Relaxed structures: CuPd(110) on Al2O3(100) (β-gallia structure)

The metal film is strained to fit the substrate, and the learned potential PET-MAD placed it. DFT then relaxed the substrate's upper half and the film's two nearest planes, with the rest of the film rigid.

The strained film alone (16 Cu and 16 Pd atoms), relaxed in r2SCAN+rVV10:
32
Lattice="0 5.6114 0 -8.7145 0 0 0 0 29.4762" pbc="T T F"
Cu -5.852 1.39 17.532
Cu -1.496 1.395 17.535
Cu -5.853 4.203 17.531
Cu -1.496 4.195 17.536
Pd -8.031 2.796 17.594
Pd -3.681 2.796 17.594
Pd -8.035 5.602 17.596
Pd -3.677 5.602 17.596
Cu -8.078 1.395 19.715
Cu -3.722 1.395 19.715
Pd -5.882 2.796 19.668
Pd -1.525 2.796 19.677
Cu -8.078 4.197 19.715
Cu -3.722 4.197 19.715
Pd -5.882 5.602 19.671
Pd -1.525 5.601 19.674
Cu -5.512 1.394 21.829
Cu -1.155 1.394 21.829
Pd -7.691 2.797 21.829
Pd -3.334 2.797 21.829
Cu -5.512 4.2 21.829
Cu -1.155 4.2 21.829
Pd -7.691 5.603 21.829
Pd -3.334 5.603 21.829
Cu -7.691 1.394 23.926
Cu -3.334 1.394 23.926
Pd -5.512 2.797 23.926
Pd -1.155 2.797 23.926
Cu -7.691 4.2 23.926
Cu -3.334 4.2 23.926
Pd -5.512 5.603 23.926
Pd -1.155 5.603 23.926

The substrate's slab alone (24 Al and 36 O atoms), relaxed in r2SCAN+rVV10:
60
Lattice="0 5.6114 0 -8.7145 0 0 0 0 29.4762" pbc="T T F"
O -5.81 0.238 5.529
O -2.905 0.238 5.529
O 0 0.238 5.529
O -5.81 2.686 5.5
O -2.905 2.686 5.5
O 0 2.686 5.5
Al -7.262 1.467 5.748
Al -4.357 1.467 5.748
Al -1.452 1.467 5.748
Al -5.81 4.261 6.349
Al -2.905 4.261 6.349
Al 0 4.261 6.349
O -7.262 4.24 7.364
O -4.357 4.24 7.364
O -1.453 4.24 7.364
O -7.262 1.496 7.562
O -4.357 1.496 7.562
O -1.453 1.496 7.562
Al -5.81 1.459 8.522
Al -2.905 1.459 8.522
Al 0 1.459 8.522
Al -7.262 4.338 9.262
Al -4.357 4.338 9.262
Al -1.452 4.338 9.262
O -5.81 5.516 9.298
O -2.905 5.516 9.298
O 0 5.516 9.298
O -5.81 2.982 9.437
O -2.905 2.982 9.437
O 0 2.982 9.437
O -7.262 4.164 11.191
O -4.357 4.164 11.191
O -1.453 4.164 11.191
O -7.262 1.654 11.305
O -4.358 1.654 11.305
O -1.453 1.654 11.305
Al -5.81 2.824 11.384
Al -2.905 2.824 11.384
Al -0.001 2.824 11.384
Al -7.262 0.095 12.082
Al -4.357 0.095 12.082
Al -1.452 0.095 12.082
O -5.809 0.058 13.048
O -2.904 0.058 13.048
O 0 0.058 13.048
O -5.81 2.916 13.268
O -2.905 2.916 13.268
O -0.001 2.916 13.268
Al -7.263 2.897 14.28
Al -4.358 2.897 14.28
Al -1.453 2.897 14.28
Al -5.81 0.082 14.865
Al -2.905 0.082 14.865
Al 0 0.082 14.865
O -7.262 1.308 15.093
O -4.357 1.308 15.093
O -1.452 1.308 15.093
O -7.262 4.475 15.118
O -4.357 4.475 15.118
O -1.452 4.475 15.118

The strained film alone (16 Cu and 16 Pd atoms), relaxed in r2SCAN+rVV10:
32
Lattice="0 5.6114 0 -8.7145 0 0 0 0 29.4762" pbc="T T F"
Pd -7.848 1.042 17.211
Pd -3.491 1.042 17.211
Cu -5.669 2.445 17.177
Cu -1.312 2.445 17.177
Pd -7.848 3.847 17.211
Pd -3.491 3.847 17.211
Cu -5.669 5.251 17.177
Cu -1.312 5.251 17.177
Pd -5.669 1.041 19.343
Pd -1.312 1.041 19.343
Cu -7.848 2.444 19.338
Cu -3.491 2.444 19.338
Pd -5.669 3.847 19.343
Pd -1.312 3.847 19.343
Cu -7.848 5.25 19.338
Cu -3.491 5.25 19.338
Pd -7.847 1.041 21.498
Pd -3.49 1.041 21.498
Cu -5.668 2.444 21.498
Cu -1.311 2.444 21.498
Pd -7.847 3.847 21.498
Pd -3.49 3.847 21.498
Cu -5.668 5.25 21.498
Cu -1.311 5.25 21.498
Pd -5.668 1.041 23.595
Pd -1.311 1.041 23.595
Cu -7.847 2.444 23.595
Cu -3.49 2.444 23.595
Pd -5.668 3.847 23.595
Pd -1.311 3.847 23.595
Cu -7.847 5.25 23.595
Cu -3.49 5.25 23.595
